Relaxed structures from a DFT study of the reaction PH3(g) + Cl* → PH2* + HCl(g) (exchange with a surface group; the two bonds swap partners) at a surface Si atom on Cl-covered Si(001)-2×1

They can include metastable forms and reference structures, such as a clean host or a free molecule. Learned potentials proposed many of the starting structures, and made any amorphous part.

A slab (Cl16H35PSi112), relaxed in r2SCAN+rVV10 with the first 64 atoms held:
164
Lattice="15.3748 0 0 0 15.3748 0 0 0 27.5" pbc="T T F"
H 1.922 0.789 6
H 5.766 0.789 6
H 9.609 0.789 6
H 13.453 0.789 6
H 1.922 3.055 6
H 5.766 3.055 6
H 9.609 3.055 6
H 13.453 3.055 6
H 1.922 4.633 6
H 5.766 4.633 6
H 9.609 4.633 6
H 13.453 4.633 6
H 1.922 6.899 6
H 5.766 6.899 6
H 9.609 6.899 6
H 13.453 6.899 6
H 1.922 8.476 6
H 5.766 8.476 6
H 9.609 8.476 6
H 13.453 8.476 6
H 1.922 10.742 6
H 5.766 10.742 6
H 9.609 10.742 6
H 13.453 10.742 6
H 1.922 12.32 6
H 5.766 12.32 6
H 9.609 12.32 6
H 13.453 12.32 6
H 1.922 14.586 6
H 5.766 14.586 6
H 9.609 14.586 6
H 13.453 14.586 6
Si 1.922 1.922 6.968
Si 5.766 1.922 6.968
Si 9.609 1.922 6.968
Si 13.453 1.922 6.968
Si 1.922 5.766 6.968
Si 5.766 5.766 6.968
Si 9.609 5.766 6.968
Si 13.453 5.766 6.968
Si 1.922 9.609 6.968
Si 5.766 9.609 6.968
Si 9.609 9.609 6.968
Si 13.453 9.609 6.968
Si 1.922 13.453 6.968
Si 5.766 13.453 6.968
Si 9.609 13.453 6.968
Si 13.453 13.453 6.968
Si 0 1.922 8.327
Si 3.844 1.922 8.327
Si 7.687 1.922 8.327
Si 11.531 1.922 8.327
Si 0 5.766 8.327
Si 3.844 5.766 8.327
Si 7.687 5.766 8.327
Si 11.531 5.766 8.327
Si 0 9.609 8.327
Si 3.844 9.609 8.327
Si 7.687 9.609 8.327
Si 11.531 9.609 8.327
Si 0 13.453 8.327
Si 3.844 13.453 8.327
Si 7.687 13.453 8.327
Si 11.531 13.453 8.327
Si 3.874 0 9.684
Si 7.657 0 9.684
Si 11.562 0 9.684
Si 15.344 0 9.684
Si 3.874 3.844 9.684
Si 7.657 3.844 9.684
Si 11.562 3.844 9.684
Si 15.344 3.844 9.684
Si 3.874 7.687 9.684
Si 7.657 7.687 9.684
Si 11.562 7.687 9.684
Si 15.344 7.687 9.684
Si 3.875 11.531 9.684
Si 7.657 11.531 9.684
Si 11.562 11.531 9.684
Si 15.344 11.531 9.684
Si 1.922 0 10.964
Si 9.609 0 10.964
Si 1.922 3.844 10.964
Si 9.609 3.843 10.964
Si 1.922 7.687 10.964
Si 9.609 7.687 10.964
Si 1.922 11.531 10.964
Si 9.609 11.531 10.964
Si 5.766 0 11.119
Si 13.453 0 11.119
Si 5.766 3.844 11.119
Si 13.453 3.844 11.119
Si 5.766 7.687 11.119
Si 13.453 7.687 11.119
Si 5.766 11.531 11.119
Si 13.453 11.531 11.119
Si 1.922 1.922 12.287
Si 9.61 1.922 12.287
Si 1.922 5.766 12.287
Si 9.609 5.765 12.286
Si 1.922 9.609 12.287
Si 9.609 9.609 12.286
Si 1.922 13.453 12.287
Si 9.61 13.453 12.286
Si 5.766 1.922 12.517
Si 13.453 1.922 12.516
Si 5.766 5.766 12.517
Si 13.454 5.766 12.516
Si 5.766 9.609 12.516
Si 13.454 9.609 12.515
Si 5.766 13.453 12.516
Si 13.454 13.453 12.516
Si 0.093 1.922 13.768
Si 3.751 1.922 13.768
Si 7.78 1.922 13.768
Si 11.439 1.922 13.768
Si 0.093 5.766 13.768
Si 3.751 5.766 13.768
Si 7.781 5.766 13.768
Si 11.439 5.765 13.766
Si 0.094 9.609 13.768
Si 3.751 9.61 13.768
Si 7.781 9.609 13.768
Si 11.439 9.611 13.765
Si 0.093 13.453 13.768
Si 3.751 13.453 13.768
Si 7.781 13.453 13.767
Si 11.439 13.453 13.767
Si 0.712 0 14.981
Si 3.132 0 14.981
Si 8.4 0 14.981
Si 10.82 0 14.981
Si 0.712 3.844 14.981
Si 3.132 3.844 14.981
Si 8.4 3.844 14.981
Si 10.819 3.845 14.981
Si 0.712 7.688 14.982
Si 3.132 7.688 14.981
Si 8.401 7.688 14.981
Si 10.821 7.688 14.978
Si 0.712 11.531 14.982
Si 3.132 11.531 14.981
Si 8.402 11.532 14.979
Si 10.821 11.532 14.981
Cl 0.009 -0.001 16.916
Cl 3.836 0 16.916
Cl 11.523 -0.001 16.916
Cl 0.009 3.843 16.916
Cl 3.836 3.844 16.916
Cl 7.698 3.844 16.917
Cl 11.522 3.847 16.916
Cl 0.01 7.688 16.917
Cl 3.838 7.688 16.915
Cl 7.702 7.686 16.918
Cl 11.532 7.689 16.911
Cl 0.009 11.529 16.916
Cl 3.837 11.532 16.915
Cl 7.698 11.529 16.916
Cl 11.525 11.527 16.915
Cl 7.698 15.372 16.916
H 9.482 9.741 18.855
H 9.78 7.983 19.878
P 10.266 9.313 19.956
H 9.28 9.694 20.904

A slab (Cl15H34PSi112), relaxed in r2SCAN+rVV10 with the first 64 atoms held:
162
Lattice="15.3748 0 0 0 15.3748 0 0 0 27.5" pbc="T T F"
H 1.922 0.789 6
H 5.766 0.789 6
H 9.609 0.789 6
H 13.453 0.789 6
H 1.922 3.055 6
H 5.766 3.055 6
H 9.609 3.055 6
H 13.453 3.055 6
H 1.922 4.633 6
H 5.766 4.633 6
H 9.609 4.633 6
H 13.453 4.633 6
H 1.922 6.899 6
H 5.766 6.899 6
H 9.609 6.899 6
H 13.453 6.899 6
H 1.922 8.476 6
H 5.766 8.476 6
H 9.609 8.476 6
H 13.453 8.476 6
H 1.922 10.742 6
H 5.766 10.742 6
H 9.609 10.742 6
H 13.453 10.742 6
H 1.922 12.32 6
H 5.766 12.32 6
H 9.609 12.32 6
H 13.453 12.32 6
H 1.922 14.586 6
H 5.766 14.586 6
H 9.609 14.586 6
H 13.453 14.586 6
Si 1.922 1.922 6.968
Si 5.766 1.922 6.968
Si 9.609 1.922 6.968
Si 13.453 1.922 6.968
Si 1.922 5.766 6.968
Si 5.766 5.766 6.968
Si 9.609 5.766 6.968
Si 13.453 5.766 6.968
Si 1.922 9.609 6.968
Si 5.766 9.609 6.968
Si 9.609 9.609 6.968
Si 13.453 9.609 6.968
Si 1.922 13.453 6.968
Si 5.766 13.453 6.968
Si 9.609 13.453 6.968
Si 13.453 13.453 6.968
Si 0 1.922 8.327
Si 3.844 1.922 8.327
Si 7.687 1.922 8.327
Si 11.531 1.922 8.327
Si 0 5.766 8.327
Si 3.844 5.766 8.327
Si 7.687 5.766 8.327
Si 11.531 5.766 8.327
Si 0 9.609 8.327
Si 3.844 9.609 8.327
Si 7.687 9.609 8.327
Si 11.531 9.609 8.327
Si 0 13.453 8.327
Si 3.844 13.453 8.327
Si 7.687 13.453 8.327
Si 11.531 13.453 8.327
Si 3.873 0 9.683
Si 7.657 0 9.684
Si 11.563 0 9.683
Si 15.344 0 9.684
Si 3.876 3.845 9.686
Si 7.656 3.844 9.684
Si 11.561 3.843 9.683
Si 15.345 3.843 9.683
Si 3.875 7.687 9.685
Si 7.657 7.687 9.685
Si 11.56 7.688 9.685
Si 15.344 7.687 9.684
Si 3.876 11.53 9.686
Si 7.656 11.531 9.684
Si 11.561 11.531 9.684
Si 15.345 11.532 9.683
Si 1.921 0 10.964
Si 9.61 0 10.962
Si 1.923 3.844 10.964
Si 9.609 3.845 10.963
Si 1.922 7.687 10.964
Si 9.608 7.688 10.967
Si 1.923 11.531 10.964
Si 9.608 11.529 10.964
Si 5.764 0 11.117
Si 13.452 0 11.119
Si 5.768 3.848 11.123
Si 13.453 3.842 11.115
Si 5.766 7.687 11.122
Si 13.452 7.687 11.118
Si 5.768 11.527 11.123
Si 13.453 11.533 11.116
Si 1.922 1.922 12.286
Si 9.611 1.922 12.283
Si 1.922 5.766 12.287
Si 9.605 5.764 12.287
Si 1.922 9.609 12.286
Si 9.603 9.61 12.289
Si 1.921 13.453 12.286
Si 9.61 13.453 12.284
Si 5.763 1.922 12.514
Si 13.452 1.922 12.516
Si 5.772 5.77 12.525
Si 13.452 5.762 12.511
Si 5.772 9.605 12.526
Si 13.452 9.612 12.511
Si 5.763 13.453 12.514
Si 13.452 13.453 12.516
Si 0.092 1.922 13.767
Si 3.75 1.922 13.768
Si 7.779 1.919 13.76
Si 11.437 1.923 13.768
Si 0.089 5.764 13.763
Si 3.751 5.768 13.77
Si 7.788 5.787 13.781
Si 11.438 5.763 13.76
Si 0.089 9.611 13.764
Si 3.75 9.608 13.769
Si 7.787 9.586 13.785
Si 11.438 9.612 13.76
Si 0.092 13.452 13.767
Si 3.75 13.452 13.768
Si 7.779 13.455 13.761
Si 11.437 13.452 13.768
Si 0.712 0 14.98
Si 3.131 0 14.98
Si 8.4 0 14.977
Si 10.818 0 14.979
Si 0.709 3.844 14.979
Si 3.129 3.845 14.981
Si 8.393 3.845 14.965
Si 10.813 3.845 14.978
Si 0.701 7.687 14.975
Si 3.117 7.688 14.98
Si 8.41 7.685 15.044
Si 10.823 7.688 14.965
Si 0.71 11.53 14.98
Si 3.13 11.53 14.981
Si 8.394 11.53 14.968
Si 10.814 11.53 14.979
Cl 0.008 0 16.915
Cl 3.835 -0.001 16.915
Cl 7.695 0.001 16.912
Cl 11.521 0.001 16.915
Cl 0.003 3.844 16.913
Cl 3.829 3.847 16.917
Cl 7.672 3.832 16.901
Cl 11.498 3.852 16.922
Cl 0.007 7.687 16.913
Cl 3.784 7.691 16.927
Cl 11.592 7.689 16.882
Cl 0.006 11.53 16.915
Cl 3.83 11.529 16.919
Cl 7.678 11.547 16.906
Cl 11.501 11.525 16.921
P 7.635 7.667 17.173
H 8.563 6.664 17.565
H 8.493 8.731 17.563
